Relaxed structures from a DFT study of TiNCl3 adsorbed on N/Ti-terminated TiN(100)

They can include metastable forms and reference structures, such as a clean host or a free molecule. Learned potentials proposed many of the starting structures, and made any amorphous part.

A slab (Cl3N49Ti49), relaxed in rev-vdW-DF2 with the first 48 atoms held:
101
Lattice="10.7848 0 0 -4.148 9.9552 0 0 0 25" pbc="T T F"
N 0.01 0 6
Ti 2.084 0.415 6
N 4.158 0.83 6
Ti 6.232 1.244 6
N 8.306 1.659 6
Ti -0.405 2.074 6
N 1.669 2.489 6
Ti 3.743 2.904 6
N 5.817 3.318 6
Ti 7.891 3.733 6
N -0.82 4.148 6
Ti 1.254 4.563 6
N 3.328 4.978 6
Ti 5.402 5.392 6
N 7.476 5.807 6
Ti -1.234 6.222 6
N 0.84 6.637 6
Ti 2.914 7.052 6
N 4.988 7.466 6
Ti 7.062 7.881 6
N -1.649 8.296 6
Ti 0.425 8.711 6
N 2.499 9.126 6
Ti 4.573 9.54 6
Ti 0.01 0 8.115
N 2.084 0.415 8.115
Ti 4.158 0.83 8.115
N 6.232 1.244 8.115
Ti 8.306 1.659 8.115
N -0.405 2.074 8.115
Ti 1.669 2.489 8.115
N 3.743 2.904 8.115
Ti 5.817 3.318 8.115
N 7.891 3.733 8.115
Ti -0.82 4.148 8.115
N 1.254 4.563 8.115
Ti 3.328 4.978 8.115
N 5.402 5.392 8.115
Ti 7.476 5.807 8.115
N -1.234 6.222 8.115
Ti 0.84 6.637 8.115
N 2.914 7.052 8.115
Ti 4.988 7.466 8.115
N 7.062 7.881 8.115
Ti -1.649 8.296 8.115
N 0.425 8.711 8.115
Ti 2.499 9.126 8.115
N 4.573 9.54 8.115
N 0.007 0.005 10.243
Ti 2.08 0.443 10.22
N 4.155 0.832 10.239
Ti 6.222 1.249 10.21
N 8.307 1.659 10.241
Ti -0.392 2.118 10.223
Ti 3.707 2.926 10.223
N 5.817 3.318 10.244
Ti 7.923 3.742 10.207
Ti 5.375 5.386 10.223
N 7.478 5.807 10.239
Ti -1.198 6.182 10.223
Ti 2.896 7.026 10.225
N 4.985 7.465 10.24
Ti 7.067 7.873 10.207
N -1.65 8.291 10.242
Ti 0.427 8.687 10.222
N 2.498 9.123 10.24
Ti 4.572 9.537 10.214
N 1.666 2.496 10.257
N -0.81 4.149 10.271
N 3.315 4.976 10.267
N 0.841 6.631 10.258
Ti 1.247 4.561 10.362
Ti 4.174 0.82 12.226
Ti 8.295 1.64 12.228
Ti 5.816 3.301 12.23
Ti 7.456 5.82 12.224
Ti 4.99 7.482 12.232
Ti -1.668 8.308 12.226
Ti 2.51 9.14 12.23
Ti 6.632 9.937 12.229
N 2.085 0.384 12.338
N -0.428 2.038 12.318
N 3.761 2.891 12.325
N 7.858 3.724 12.345
N 5.433 5.399 12.345
N -1.264 6.245 12.313
N 2.928 7.075 12.329
N 0.418 8.741 12.339
N 6.231 1.245 12.374
Ti 1.692 2.407 12.359
Ti 3.428 5.001 12.373
Ti 0.832 6.724 12.359
N 7.061 7.881 12.37
N 4.572 9.542 12.375
N 1.255 4.565 12.493
Ti -0.912 4.13 12.615
N -0.642 4.182 14.42
Ti 1.089 4.531 14.478
Cl 1.728 2.239 14.858
Cl 3.582 5.029 14.853
Cl 0.797 6.891 14.86

A slab (Cl3N49Ti49), relaxed in rev-vdW-DF2 with the first 48 atoms held:
101
Lattice="10.7848 0 0 -4.148 9.9552 0 0 0 25" pbc="T T F"
N 0.01 0 6
Ti 2.084 0.415 6
N 4.158 0.83 6
Ti 6.232 1.244 6
N 8.306 1.659 6
Ti -0.405 2.074 6
N 1.669 2.489 6
Ti 3.743 2.904 6
N 5.817 3.318 6
Ti 7.891 3.733 6
N -0.82 4.148 6
Ti 1.254 4.563 6
N 3.328 4.978 6
Ti 5.402 5.392 6
N 7.476 5.807 6
Ti -1.234 6.222 6
N 0.84 6.637 6
Ti 2.914 7.052 6
N 4.988 7.466 6
Ti 7.062 7.881 6
N -1.649 8.296 6
Ti 0.425 8.711 6
N 2.499 9.126 6
Ti 4.573 9.54 6
Ti 0.01 0 8.115
N 2.084 0.415 8.115
Ti 4.158 0.83 8.115
N 6.232 1.244 8.115
Ti 8.306 1.659 8.115
N -0.405 2.074 8.115
Ti 1.669 2.489 8.115
N 3.743 2.904 8.115
Ti 5.817 3.318 8.115
N 7.891 3.733 8.115
Ti -0.82 4.148 8.115
N 1.254 4.563 8.115
Ti 3.328 4.978 8.115
N 5.402 5.392 8.115
Ti 7.476 5.807 8.115
N -1.234 6.222 8.115
Ti 0.84 6.637 8.115
N 2.914 7.052 8.115
Ti 4.988 7.466 8.115
N 7.062 7.881 8.115
Ti -1.649 8.296 8.115
N 0.425 8.711 8.115
Ti 2.499 9.126 8.115
N 4.573 9.54 8.115
Ti 2.04 0.424 10.223
N 4.154 0.828 10.247
Ti 6.259 1.255 10.221
Ti 3.728 2.902 10.223
N 5.817 3.316 10.239
Ti 7.901 3.703 10.216
Ti 1.26 4.548 10.22
N 3.329 4.977 10.24
Ti 5.401 5.381 10.215
N 7.475 5.808 10.242
Ti -1.23 6.222 10.22
N 0.839 6.634 10.239
Ti 2.907 7.047 10.219
N 4.986 7.468 10.242
Ti 7.059 7.922 10.208
N -1.651 8.301 10.241
Ti 0.415 8.71 10.212
N 2.505 9.127 10.245
Ti 4.604 9.572 10.224
N 0.009 0.004 10.275
N 8.314 1.659 10.255
Ti -0.401 2.042 10.289
N 1.664 2.487 10.256
N -0.816 4.138 10.253
Ti 4.169 0.827 12.23
Ti 5.813 3.324 12.23
Ti -0.825 4.189 12.241
Ti 3.332 4.983 12.234
Ti 7.469 5.802 12.224
Ti 0.846 6.643 12.231
Ti 4.978 7.454 12.231
Ti -1.637 8.286 12.233
Ti 2.489 9.117 12.232
N 2.112 0.401 12.324
N 6.213 1.238 12.338
N 3.762 2.906 12.34
N 7.887 3.755 12.327
N 1.254 4.586 12.332
N 7.066 7.847 12.332
N 4.552 9.515 12.326
Ti 8.273 1.659 12.351
Ti 1.702 2.503 12.35
N 5.405 5.393 12.375
N -1.235 6.22 12.381
N 2.914 7.053 12.376
N 0.426 8.712 12.373
N -0.406 2.093 12.536
Ti 6.66 9.888 12.599
N 0.01 0.004 14.443
Cl 8.073 1.809 14.824
Cl 1.829 2.716 14.826
Ti -0.317 1.641 14.891
Cl -0.342 1.752 17.142
